Relaxed structures: Ia-3 Lu2O3(100) on 4H SiC(11-20)

1 cell of Lu2O3(100) on 2 of SiC(11-20), with [010] along [0001]; the film is strained by +4.0% and −1.7% in the plane and −1.0% along its normal. The learned potential PET-MAD placed the film on the substrate, for up to three pairs of terminations. DFT then relaxed up to 6 Å on each side of the interface, with the rest of the substrate held and the rest of the film rigid, and the same atoms of each slab alone.

The interface (96 C, 64 Lu, 96 O and 96 Si atoms), relaxed in r2SCAN+rVV10:
352
Lattice="0 10.0628 0 -10.6485 0 0 0 0 53.76" pbc="T T F"
C -8.004 1.851 6.591
C -2.679 1.851 6.591
C -7.97 6.88 6.595
C -2.646 6.88 6.595
C -9.747 4.351 6.672
C -4.423 4.351 6.672
C -6.23 9.383 6.674
C -0.906 9.383 6.674
Si -7.798 0.123 6.833
Si -2.474 0.123 6.833
Si -8.181 5.153 6.836
Si -2.856 5.153 6.836
Si -9.568 2.62 6.86
Si -4.244 2.62 6.86
Si -6.407 7.652 6.862
Si -1.083 7.652 6.862
C -5.346 1.866 8.129
C -0.022 1.866 8.129
Si -7.104 2.509 8.082
Si -1.78 2.509 8.082
C -7.098 4.388 8.126
C -1.774 4.388 8.126
Si -5.347 5.022 8.107
Si -0.023 5.022 8.107
C -10.628 6.898 8.129
C -5.304 6.898 8.129
Si -8.872 7.544 8.082
Si -3.547 7.544 8.082
C -8.879 9.423 8.126
C -3.555 9.423 8.126
Si -10.631 10.053 8.11
Si -5.307 10.053 8.11
C -7.984 1.886 9.667
C -2.659 1.886 9.667
Si -9.764 2.518 9.697
Si -4.44 2.518 9.697
C -9.777 4.41 9.678
C -4.453 4.41 9.678
Si -8 5.029 9.693
Si -2.675 5.029 9.693
C -7.991 6.919 9.665
C -2.666 6.919 9.665
Si -6.21 7.549 9.698
Si -0.886 7.549 9.698
C -6.199 9.441 9.681
C -0.874 9.441 9.681
Si -7.976 10.06 9.694
Si -2.652 10.06 9.694
C -5.327 1.882 11.218
C -0.003 1.882 11.218
Si -7.102 2.513 11.211
Si -1.778 2.513 11.211
C -7.101 4.406 11.215
C -1.777 4.406 11.215
Si -5.327 5.027 11.217
Si -0.003 5.027 11.217
C -10.647 6.913 11.218
C -5.323 6.913 11.218
Si -8.872 7.545 11.211
Si -3.548 7.545 11.211
C -8.872 9.437 11.215
C -3.548 9.437 11.215
Si -10.646 10.059 11.217
Si -5.322 10.059 11.217
C -7.986 1.884 12.752
C -2.662 1.884 12.752
Si -9.761 2.515 12.752
Si -4.437 2.515 12.752
C -9.761 4.407 12.752
C -4.437 4.407 12.752
Si -7.986 5.03 12.752
Si -2.662 5.03 12.752
C -7.986 6.916 12.752
C -2.662 6.916 12.752
Si -6.212 7.546 12.752
Si -0.887 7.546 12.752
C -6.212 9.438 12.752
C -0.887 9.438 12.752
Si -7.986 10.062 12.752
Si -2.662 10.062 12.752
C -5.324 1.884 14.289
C 0 1.884 14.289
Si -7.099 2.515 14.289
Si -1.775 2.515 14.289
C -7.099 4.407 14.289
C -1.775 4.407 14.289
Si -5.324 5.03 14.289
Si 0 5.03 14.289
C -5.324 6.916 14.289
C 0 6.916 14.289
Si -8.874 7.546 14.289
Si -3.549 7.546 14.289
C -8.874 9.438 14.289
C -3.549 9.438 14.289
Si -5.324 10.062 14.289
Si 0 10.062 14.289
C -7.986 1.884 15.826
C -2.662 1.884 15.826
Si -9.761 2.515 15.826
Si -4.437 2.515 15.826
C -9.761 4.407 15.826
C -4.437 4.407 15.826
Si -7.986 5.03 15.826
Si -2.662 5.03 15.826
C -7.986 6.916 15.826
C -2.662 6.916 15.826
Si -6.212 7.546 15.826
Si -0.887 7.546 15.826
C -6.212 9.438 15.826
C -0.887 9.438 15.826
Si -7.986 10.062 15.826
Si -2.662 10.062 15.826
C -5.324 1.884 17.363
C 0 1.884 17.363
Si -7.099 2.515 17.363
Si -1.775 2.515 17.363
C -7.099 4.407 17.363
C -1.775 4.407 17.363
Si -5.324 5.03 17.363
Si 0 5.03 17.363
C -5.324 6.916 17.363
C 0 6.916 17.363
Si -8.874 7.546 17.363
Si -3.549 7.546 17.363
C -8.874 9.438 17.363
C -3.549 9.438 17.363
Si -5.324 10.062 17.363
Si 0 10.062 17.363
C -7.992 1.881 18.894
C -2.667 1.881 18.903
Si -9.767 2.515 18.903
Si -4.441 2.518 18.91
C -9.76 4.406 18.902
C -4.443 4.406 18.901
Si -7.982 5.03 18.899
Si -2.671 5.03 18.903
C -7.98 6.915 18.894
C -2.662 6.916 18.901
Si -6.197 7.54 18.91
Si -0.893 7.54 18.905
C -6.208 9.437 18.903
C -0.888 9.435 18.903
Si -7.98 10.058 18.901
Si -2.667 10.057 18.907
Si -10.638 0.004 20.418
Si -7.094 2.524 20.408
Si -1.786 2.52 20.433
C -7.11 4.412 20.43
C -1.791 4.408 20.444
Si -0.022 5.032 20.418
C -5.321 6.918 20.436
Si -8.871 7.543 20.416
C -8.866 9.435 20.447
C -3.528 9.441 20.445
Si -5.306 10.059 20.433
C -5.319 1.886 20.46
C -0.004 1.891 20.45
Si -5.32 5.032 20.454
C -0.001 6.917 20.452
Si -3.542 7.541 20.456
C -8.024 1.856 21.946
C -2.678 1.865 22.014
Si -9.768 2.519 22.021
Si -4.445 2.532 22.044
C -9.755 4.404 21.985
C -4.451 4.401 21.998
Si -7.982 5.021 22.008
Si -2.7 5.037 22.017
C -7.957 6.907 21.965
C -2.658 6.908 21.997
Si -6.163 7.519 22.042
Si -0.906 7.528 22.018
C -6.218 9.41 21.987
C -0.884 9.412 21.996
Si -7.958 10.051 21.998
Si -2.672 10.036 22.051
Si -6.96 2.623 23.213
Si -5.125 0.042 23.306
Si -10.473 0.129 23.265
Si -1.576 2.611 23.29
Si -0.159 5.138 23.295
Si -8.988 7.642 23.266
C -7.075 4.345 23.432
C -5.389 1.806 23.55
C -1.74 4.354 23.498
Si -5.393 5.096 23.546
C -5.322 6.9 23.5
C -3.541 9.383 23.5
C -10.623 1.861 23.554
C -10.589 6.903 23.586
Si -3.618 7.551 23.555
C -8.861 9.414 23.557
O -4.634 4.41 24.814
O -2.713 6.969 24.791
Lu -5.287 2.614 25.836
Lu -0.984 7.787 25.753
Lu -3.093 5.202 26.032
Lu -8.44 0.096 26.053
O -7.048 1.782 26.657
O -9.794 8.524 26.694
O -4.224 1.24 26.905
O -1.723 3.695 26.871
O -4.408 6.612 27.004
O -1.93 9.137 26.961
O -1.544 6.407 27.222
O -9.662 1.167 27.343
O -7.145 9.13 27.304
O -4.463 3.905 27.389
Lu -3.001 2.53 28.123
Lu -5.671 0.376 28.167
Lu -3.086 7.752 28.155
Lu -0.431 9.888 28.207
Lu -8.298 2.439 28.294
Lu -0.606 4.792 28.252
Lu -5.481 5.478 28.325
Lu -8.476 7.824 28.276
O -1.542 1.327 29.238
O -6.914 3.917 29.171
O -9.861 6.344 29.157
O -4.552 8.962 29.216
O -9.772 3.596 29.461
O -6.997 6.69 29.487
O -7.272 1.147 29.562
O -1.993 4.07 29.607
O -9.46 9.107 29.575
O -4.433 1.624 29.673
O -4.076 6.245 29.651
O -1.663 8.643 29.698
Lu -8.378 5.138 30.338
Lu -3.048 0.115 30.423
Lu -6.028 2.618 30.746
Lu -0.736 2.619 30.753
Lu -0.064 7.649 30.754
Lu -5.357 7.673 30.76
Lu -8.37 0.104 31.131
Lu -3.043 5.139 31.147
O -9.758 1.654 31.852
O -4.434 3.593 31.852
O -1.662 6.686 31.853
O -6.986 8.623 31.853
O -1.977 1.177 31.968
O -7.301 4.07 31.968
O -9.444 6.208 31.968
O -4.12 9.102 31.968
O -6.892 1.323 32.326
O -1.568 3.924 32.326
O -4.528 6.355 32.326
O -9.852 8.955 32.326
Lu -0.386 0.441 33.291
Lu -8.373 2.624 33.291
Lu -3.048 2.624 33.291
Lu -5.71 4.806 33.291
Lu -0.386 5.473 33.292
Lu -8.372 7.655 33.292
Lu -3.048 7.655 33.292
Lu -5.71 9.838 33.292
O -4.528 1.324 34.257
O -9.852 3.924 34.257
O -6.892 6.355 34.258
O -1.568 8.955 34.257
O -9.444 1.176 34.615
O -4.12 4.071 34.615
O -1.977 6.208 34.615
O -7.301 9.102 34.615
O -1.662 1.655 34.73
O -6.986 3.592 34.73
O -9.758 6.686 34.731
O -4.434 8.625 34.731
Lu -3.047 0.108 35.481
Lu -8.372 5.139 35.481
Lu -5.363 2.624 35.825
Lu -0.039 2.623 35.825
Lu -6.057 7.655 35.825
Lu -0.733 7.655 35.825
Lu -8.372 0.108 36.168
Lu -3.047 5.139 36.168
O -6.986 1.655 36.919
O -1.662 3.592 36.919
O -4.434 6.686 36.919
O -9.758 8.624 36.919
O -4.12 1.177 37.035
O -9.444 4.071 37.035
O -7.301 6.209 37.035
O -1.976 9.102 37.035
O -9.852 1.323 37.392
O -4.528 3.924 37.392
O -1.568 6.354 37.392
O -6.892 8.955 37.392
Lu -5.71 0.441 38.358
Lu -8.373 2.624 38.358
Lu -3.048 2.623 38.358
Lu -0.386 4.806 38.358
Lu -5.71 5.473 38.358
Lu -8.373 7.655 38.358
Lu -3.048 7.655 38.358
Lu -0.386 9.838 38.358
O -1.568 1.323 39.324
O -6.892 3.924 39.324
O -9.852 6.355 39.324
O -4.528 8.955 39.324
O -7.301 1.177 39.681
O -1.977 4.07 39.681
O -4.12 6.208 39.681
O -9.444 9.102 39.681
O -4.434 1.654 39.797
O -9.758 3.593 39.797
O -6.986 6.686 39.797
O -1.662 8.624 39.797
Lu -8.373 5.141 40.539
Lu -3.049 0.108 40.557
Lu -6.053 2.619 40.914
Lu -0.695 2.634 40.928
Lu -5.401 7.649 40.927
Lu -0.043 7.662 40.915
Lu -8.373 0.108 41.235
Lu -3.047 5.143 41.314
O -9.738 1.632 41.992
O -7.003 8.651 41.993
O -1.945 1.174 42.137
O -7.329 4.05 42.064
O -9.412 6.234 42.066
O -4.152 9.109 42.137
O -4.435 3.581 42.197
O -1.658 6.702 42.199
O -6.855 1.324 42.454
O -1.584 3.951 42.501
O -4.51 6.334 42.501
O -9.889 8.958 42.454
Lu -2.961 2.502 43.402
Lu -5.942 4.79 43.436
Lu -0.154 5.493 43.437
Lu -3.134 7.785 43.401
Lu -0.285 0.404 43.498
Lu -5.812 9.88 43.498
Lu -8.305 2.548 43.6
Lu -8.442 7.736 43.602
O -4.342 1.162 44.327
O -9.912 3.809 44.255
O -6.836 6.471 44.258
O -1.755 9.126 44.327
O -9.481 1.159 44.819
O -7.262 9.119 44.822
O -7.034 3.711 44.852
O -9.716 6.575 44.856
O -1.769 1.841 45.138
O -4.325 8.45 45.137
Lu -3.049 0.114 45.506
Lu -10.512 2.631 45.871
Lu -6.228 7.649 45.869
Lu -8.374 5.147 45.993
O -9.596 3.894 47.097
O -7.156 6.398 47.1

The strained slab of Ia-3 Lu2O3(100) alone (64 Lu and 96 O atoms), relaxed in r2SCAN+rVV10:
160
Lattice="0 10.0628 0 -10.6485 0 0 0 0 35.84" pbc="T T F"
O -4.26 3.904 6.743
O -1.843 6.376 6.742
Lu -5.201 2.64 7.935
Lu -3.05 5.14 7.853
Lu -0.9 7.638 7.935
Lu -8.375 0.107 8.297
O -7.106 1.829 8.685
O -9.642 8.449 8.685
O -4.183 1.195 9.001
O -1.726 3.712 8.97
O -4.375 6.566 8.97
O -1.918 9.083 9.002
O -9.642 1.117 9.499
O -4.588 3.817 9.537
O -1.513 6.46 9.535
O -7.107 9.16 9.499
Lu -2.999 2.557 10.206
Lu -3.102 7.72 10.206
Lu -5.613 0.411 10.313
Lu -0.488 9.866 10.314
Lu -8.284 2.475 10.406
Lu -0.636 4.789 10.362
Lu -5.464 5.488 10.363
Lu -8.465 7.803 10.405
O -1.55 1.319 11.318
O -6.921 3.938 11.271
O -9.829 6.339 11.27
O -4.551 8.958 11.317
O -9.769 3.588 11.572
O -6.98 6.689 11.572
O -7.271 1.174 11.66
O -2.016 4.037 11.716
O -4.084 6.24 11.716
O -9.477 9.103 11.66
O -4.43 1.623 11.789
O -1.671 8.655 11.789
Lu -8.375 5.138 12.438
Lu -3.05 0.107 12.522
Lu -6.029 2.634 12.844
Lu -0.743 2.611 12.848
Lu -0.071 7.643 12.845
Lu -5.358 7.666 12.848
Lu -8.374 0.107 13.221
Lu -3.05 5.139 13.232
O -9.76 1.653 13.947
O -4.436 3.592 13.947
O -1.664 6.686 13.948
O -6.989 8.622 13.948
O -1.979 1.177 14.063
O -7.303 4.069 14.063
O -9.446 6.207 14.063
O -4.122 9.101 14.063
O -6.894 1.322 14.42
O -1.57 3.923 14.421
O -4.53 6.354 14.421
O -9.854 8.954 14.42
Lu -0.388 0.44 15.386
Lu -8.375 2.623 15.386
Lu -3.05 2.623 15.386
Lu -5.712 4.805 15.386
Lu -0.388 5.472 15.387
Lu -8.375 7.654 15.386
Lu -3.051 7.654 15.387
Lu -5.712 9.837 15.387
O -4.53 1.323 16.352
O -9.854 3.923 16.352
O -6.894 6.354 16.352
O -1.57 8.954 16.352
O -9.446 1.175 16.709
O -4.122 4.07 16.71
O -1.979 6.207 16.709
O -7.303 9.101 16.71
O -1.664 1.654 16.825
O -6.989 3.591 16.825
O -9.761 6.685 16.826
O -4.436 8.624 16.826
Lu -3.05 0.107 17.576
Lu -8.374 5.138 17.576
Lu -5.366 2.623 17.92
Lu -0.041 2.623 17.919
Lu -6.059 7.654 17.92
Lu -0.735 7.654 17.919
Lu -8.374 0.107 18.263
Lu -3.049 5.138 18.263
O -6.989 1.654 19.014
O -1.664 3.591 19.014
O -4.436 6.685 19.014
O -9.76 8.623 19.013
O -4.122 1.176 19.13
O -9.446 4.07 19.129
O -7.304 6.208 19.13
O -1.979 9.101 19.13
O -9.854 1.322 19.487
O -4.53 3.923 19.487
O -1.57 6.354 19.487
O -6.895 8.954 19.487
Lu -5.712 0.44 20.453
Lu -8.375 2.623 20.453
Lu -3.05 2.623 20.453
Lu -0.388 4.805 20.453
Lu -5.712 5.472 20.452
Lu -8.375 7.654 20.453
Lu -3.05 7.654 20.453
Lu -0.388 9.837 20.453
O -1.57 1.322 21.419
O -6.894 3.923 21.418
O -9.854 6.354 21.419
O -4.53 8.954 21.419
O -7.303 1.176 21.776
O -1.979 4.069 21.776
O -4.122 6.207 21.776
O -9.446 9.101 21.776
O -4.436 1.653 21.892
O -9.761 3.592 21.892
O -6.988 6.686 21.892
O -1.664 8.623 21.892
Lu -8.375 5.141 22.633
Lu -3.051 0.108 22.651
Lu -6.055 2.618 23.009
Lu -0.697 2.633 23.023
Lu -5.404 7.648 23.022
Lu -0.046 7.661 23.01
Lu -8.375 0.108 23.33
Lu -3.049 5.142 23.409
O -9.74 1.631 24.087
O -7.005 8.65 24.088
O -1.947 1.173 24.232
O -7.331 4.049 24.159
O -9.414 6.233 24.161
O -4.154 9.108 24.232
O -4.437 3.58 24.292
O -1.66 6.701 24.294
O -6.857 1.323 24.549
O -9.891 8.957 24.549
O -1.586 3.95 24.596
O -4.512 6.333 24.596
Lu -2.964 2.501 25.497
Lu -5.945 4.79 25.531
Lu -0.156 5.492 25.531
Lu -3.136 7.784 25.496
Lu -0.287 0.403 25.592
Lu -5.814 9.88 25.593
Lu -8.307 2.547 25.695
Lu -8.444 7.735 25.697
O -4.345 1.161 26.421
O -9.915 3.808 26.35
O -6.838 6.471 26.353
O -1.757 9.125 26.422
O -9.483 1.159 26.914
O -7.036 3.71 26.947
O -7.264 9.118 26.916
O -9.718 6.574 26.951
O -1.771 1.841 27.232
O -4.327 8.449 27.232
Lu -3.052 0.113 27.601
Lu -10.514 2.63 27.966
Lu -6.23 7.648 27.964
Lu -8.376 5.146 28.088
O -9.599 3.893 29.192
O -7.158 6.397 29.195

The interface (96 C, 64 Lu, 96 O and 96 Si atoms), relaxed in r2SCAN+rVV10:
352
Lattice="0 10.0628 0 -10.6485 0 0 0 0 53.76" pbc="T T F"
C -8.004 1.851 6.694
C -2.679 1.851 6.694
C -7.97 6.88 6.698
C -2.646 6.88 6.698
C -9.747 4.351 6.775
C -4.423 4.351 6.775
C -6.23 9.383 6.777
C -0.906 9.383 6.777
Si -7.798 0.123 6.936
Si -2.474 0.123 6.936
Si -8.181 5.153 6.939
Si -2.856 5.153 6.939
Si -9.568 2.62 6.963
Si -4.244 2.62 6.963
Si -6.407 7.652 6.965
Si -1.083 7.652 6.965
C -5.346 1.866 8.232
C -0.022 1.866 8.232
Si -7.104 2.509 8.185
Si -1.78 2.509 8.185
C -7.098 4.388 8.229
C -1.774 4.388 8.229
Si -5.347 5.022 8.21
Si -0.023 5.022 8.21
C -10.628 6.898 8.232
C -5.304 6.898 8.232
Si -8.872 7.544 8.185
Si -3.547 7.544 8.185
C -8.879 9.423 8.229
C -3.555 9.423 8.229
Si -10.631 10.053 8.213
Si -5.307 10.053 8.213
C -7.984 1.886 9.769
C -2.659 1.886 9.769
Si -9.764 2.518 9.8
Si -4.44 2.518 9.8
C -9.777 4.41 9.781
C -4.453 4.41 9.781
Si -8 5.029 9.796
Si -2.675 5.029 9.796
C -7.991 6.919 9.768
C -2.666 6.919 9.768
Si -6.21 7.549 9.8
Si -0.886 7.549 9.8
C -6.199 9.441 9.784
C -0.874 9.441 9.784
Si -7.976 10.06 9.796
Si -2.652 10.06 9.796
C -5.327 1.882 11.321
C -0.003 1.882 11.321
Si -7.102 2.513 11.314
Si -1.778 2.513 11.314
C -7.101 4.406 11.318
C -1.777 4.406 11.318
Si -5.327 5.027 11.32
Si -0.003 5.027 11.32
C -10.647 6.913 11.32
C -5.323 6.913 11.32
Si -8.872 7.545 11.314
Si -3.548 7.545 11.314
C -8.872 9.437 11.318
C -3.548 9.437 11.318
Si -10.646 10.059 11.32
Si -5.322 10.059 11.32
C -7.986 1.884 12.855
C -2.662 1.884 12.855
Si -9.761 2.515 12.855
Si -4.437 2.515 12.855
C -9.761 4.407 12.855
C -4.437 4.407 12.855
Si -7.986 5.03 12.855
Si -2.662 5.03 12.855
C -7.986 6.916 12.855
C -2.662 6.916 12.855
Si -6.212 7.546 12.855
Si -0.887 7.546 12.855
C -6.212 9.438 12.855
C -0.887 9.438 12.855
Si -7.986 10.062 12.855
Si -2.662 10.062 12.855
C -5.324 1.884 14.392
C 0 1.884 14.392
Si -7.099 2.515 14.392
Si -1.775 2.515 14.392
C -7.099 4.407 14.392
C -1.775 4.407 14.392
Si -5.324 5.03 14.392
Si 0 5.03 14.392
C -5.324 6.916 14.392
C 0 6.916 14.392
Si -8.874 7.546 14.392
Si -3.549 7.546 14.392
C -8.874 9.438 14.392
C -3.549 9.438 14.392
Si -5.324 10.062 14.392
Si 0 10.062 14.392
C -7.986 1.884 15.929
C -2.662 1.884 15.929
Si -9.761 2.515 15.929
Si -4.437 2.515 15.929
C -9.761 4.407 15.929
C -4.437 4.407 15.929
Si -7.986 5.03 15.929
Si -2.662 5.03 15.929
C -7.986 6.916 15.929
C -2.662 6.916 15.929
Si -6.212 7.546 15.929
Si -0.887 7.546 15.929
C -6.212 9.438 15.929
C -0.887 9.438 15.929
Si -7.986 10.062 15.929
Si -2.662 10.062 15.929
C -5.324 1.884 17.466
C 0 1.884 17.466
Si -7.099 2.515 17.466
Si -1.775 2.515 17.466
C -7.099 4.407 17.466
C -1.775 4.407 17.466
Si -5.324 5.03 17.466
Si 0 5.03 17.466
C -5.324 6.916 17.466
C 0 6.916 17.466
Si -8.874 7.546 17.466
Si -3.549 7.546 17.466
C -8.874 9.438 17.466
C -3.549 9.438 17.466
Si -5.324 10.062 17.466
Si 0 10.062 17.466
C -7.989 1.88 19.01
C -2.667 1.878 18.988
Si -9.758 2.511 19.012
Si -4.447 2.511 19.009
C -9.758 4.404 19.008
C -4.439 4.405 19.013
Si -7.979 5.023 19.011
Si -2.666 5.027 18.998
C -7.981 6.91 19.009
C -2.657 6.911 19
Si -6.205 7.542 19.018
Si -0.882 7.542 19.01
C -6.21 9.432 18.992
C -0.888 9.436 19.005
Si -7.981 10.056 19.005
Si -2.666 10.056 19
Si -10.635 0.001 20.526
C -5.326 1.884 20.536
Si -1.775 2.517 20.5
C -7.107 4.405 20.548
C -1.784 4.409 20.529
Si -0.006 5.031 20.533
Si -8.865 7.543 20.54
Si -3.557 7.543 20.521
C -8.865 9.436 20.545
C -3.551 9.428 20.52
Si -5.332 10.056 20.535
C -10.639 1.888 20.562
Si -7.097 2.512 20.551
Si -5.33 5.024 20.562
C -5.327 6.907 20.568
C 0 6.919 20.556
C -2.701 1.844 22.016
C -7.995 1.857 22.139
Si -4.458 2.497 22.13
C -9.732 4.386 22.112
C -4.427 4.388 22.128
Si -7.963 5.006 22.14
Si -2.682 5.019 22.099
C -7.956 6.891 22.121
C -2.64 6.896 22.079
Si -0.886 7.543 22.135
C -6.205 9.412 22.052
C -0.919 9.426 22.083
Si -7.953 10.038 22.11
Si -2.695 10.035 22.087
Si -9.755 2.508 22.15
Si -6.189 7.543 22.159
Si -1.644 2.6 23.269
Si -10.522 0.091 23.398
Si -6.846 2.609 23.441
Si -0.154 5.16 23.397
Si -9.063 7.627 23.389
Si -3.696 7.642 23.383
C -1.711 4.321 23.502
Si -5.339 0.029 23.608
C -5.264 1.833 23.604
C -7.049 4.341 23.572
Si -5.427 5.076 23.572
C -0.006 6.898 23.635
C -8.933 9.384 23.579
C -3.586 9.396 23.561
C -0.062 1.848 23.684
C -5.271 6.867 23.701
O -6.29 9.535 24.773
Lu -2.823 0.114 25.796
Lu -8.013 0.236 25.86
Lu -0.351 2.838 26.072
Lu -5.824 7.778 26.051
O -4.781 3.84 26.634
O -7.255 6.375 26.644
O -9.766 1.104 26.654
O -1.684 4.304 26.698
O -6.986 1.642 26.832
O -1.626 8.904 26.777
O -4.384 9.441 26.77
O -1.899 1.615 26.914
O -9.709 3.903 27.253
O -4.51 6.752 27.252
O -7.225 9.001 27.259
Lu -3.225 3.249 27.838
Lu -5.809 5.162 27.838
Lu -0.469 0.208 28.12
Lu -5.749 0.361 28.162
Lu -8.423 2.481 28.157
Lu -0.548 5.118 28.216
Lu -8.3 7.393 28.188
Lu -3.156 8.059 28.151
O -4.242 1.612 29.035
O -9.632 8.983 29.015
O -7.253 3.991 29.09
O -1.929 6.56 29.101
O -10.053 1.659 29.425
O -1.56 3.798 29.449
O -4.397 4.36 29.427
O -9.707 6.25 29.418
O -6.86 6.737 29.469
O -4.713 8.924 29.456
O -7.142 1.265 29.602
O -1.829 9.325 29.558
Lu -5.728 2.83 30.275
Lu -0.452 7.779 30.284
Lu -8.784 0.245 30.631
Lu -3.46 0.279 30.623
Lu -8.067 5.269 30.636
Lu -2.803 5.255 30.626
Lu -0.461 2.749 30.986
Lu -5.76 7.803 30.978
O -1.831 1.219 31.723
O -9.708 4.313 31.724
O -4.384 6.25 31.724
O -7.155 9.344 31.723
O -4.699 1.696 31.84
O -6.841 3.834 31.839
O -1.517 6.728 31.84
O -10.022 8.866 31.84
O -9.614 1.55 32.197
O -1.925 3.981 32.197
O -7.249 6.582 32.197
O -4.29 9.012 32.197
Lu -5.77 0.25 33.163
Lu -0.446 0.25 33.163
Lu -3.107 2.432 33.162
Lu -8.432 3.099 33.163
Lu -5.77 5.281 33.163
Lu -0.445 5.281 33.163
Lu -3.107 7.464 33.163
Lu -8.431 8.13 33.163
O -7.25 1.55 34.129
O -4.29 3.981 34.128
O -9.614 6.582 34.129
O -1.925 9.013 34.129
O -1.517 1.697 34.486
O -10.022 3.835 34.486
O -4.698 6.728 34.486
O -6.841 8.866 34.486
O -4.383 1.218 34.602
O -7.156 4.312 34.602
O -1.831 6.251 34.602
O -9.708 9.344 34.602
Lu -5.769 2.765 35.353
Lu -0.445 7.797 35.353
Lu -8.085 0.25 35.696
Lu -2.761 0.25 35.696
Lu -8.778 5.281 35.696
Lu -3.454 5.281 35.696
Lu -0.445 2.765 36.039
Lu -5.769 7.797 36.039
O -9.708 1.218 36.791
O -1.831 4.312 36.79
O -7.155 6.251 36.79
O -4.384 9.345 36.791
O -6.841 1.697 36.906
O -4.698 3.835 36.906
O -10.023 6.728 36.906
O -1.517 8.866 36.906
O -1.925 1.55 37.264
O -9.614 3.981 37.264
O -4.29 6.582 37.263
O -7.249 9.013 37.263
Lu -5.77 0.25 38.229
Lu -0.446 0.25 38.229
Lu -8.432 2.432 38.23
Lu -3.107 3.099 38.229
Lu -5.77 5.281 38.229
Lu -0.445 5.281 38.229
Lu -8.432 7.464 38.229
Lu -3.107 8.13 38.229
O -4.289 1.55 39.195
O -7.249 3.981 39.195
O -1.925 6.581 39.195
O -9.614 9.013 39.195
O -10.023 1.697 39.552
O -1.517 3.834 39.553
O -6.841 6.729 39.552
O -4.698 8.866 39.553
O -7.156 1.219 39.669
O -4.384 4.313 39.668
O -9.708 6.25 39.668
O -1.831 9.343 39.669
Lu -5.763 2.79 40.447
Lu -0.456 7.784 40.448
Lu -8.78 0.257 40.77
Lu -3.408 0.276 40.772
Lu -8.096 5.283 40.808
Lu -2.774 5.279 40.804
Lu -0.49 2.705 41.136
Lu -5.747 7.801 41.133
O -1.813 1.151 41.916
O -9.733 4.275 41.851
O -4.403 6.248 41.9
O -9.99 8.853 41.931
O -4.668 1.729 41.973
O -1.505 6.695 42.011
O -7.122 9.363 42.013
O -6.827 3.87 42.059
O -9.563 1.538 42.314
O -2.009 3.95 42.332
O -4.247 9.028 42.323
O -7.23 6.617 42.422
Lu -5.628 0.39 43.239
Lu -8.474 3.027 43.33
Lu -8.557 8.222 43.251
Lu -0.477 5.11 43.362
Lu -5.771 5.36 43.381
Lu -2.995 7.598 43.35
Lu -2.954 2.333 43.529
Lu -0.409 0.376 43.6
O -9.646 6.595 44.142
O -7.085 1.653 44.208
O -1.706 8.897 44.316
O -1.265 1.986 44.541
O -4.237 3.955 44.592
O -9.838 3.925 44.667
O -4.574 6.76 44.697
O -4.448 1.207 44.78
O -1.797 6.134 44.824
O -9.563 9.293 44.754
O -6.965 4.486 45.07
Lu -5.782 2.66 45.392
Lu -0.214 7.787 45.482
Lu -8.87 5.365 45.704
Lu -3.45 5.482 45.719
O -10.01 6.546 46.913
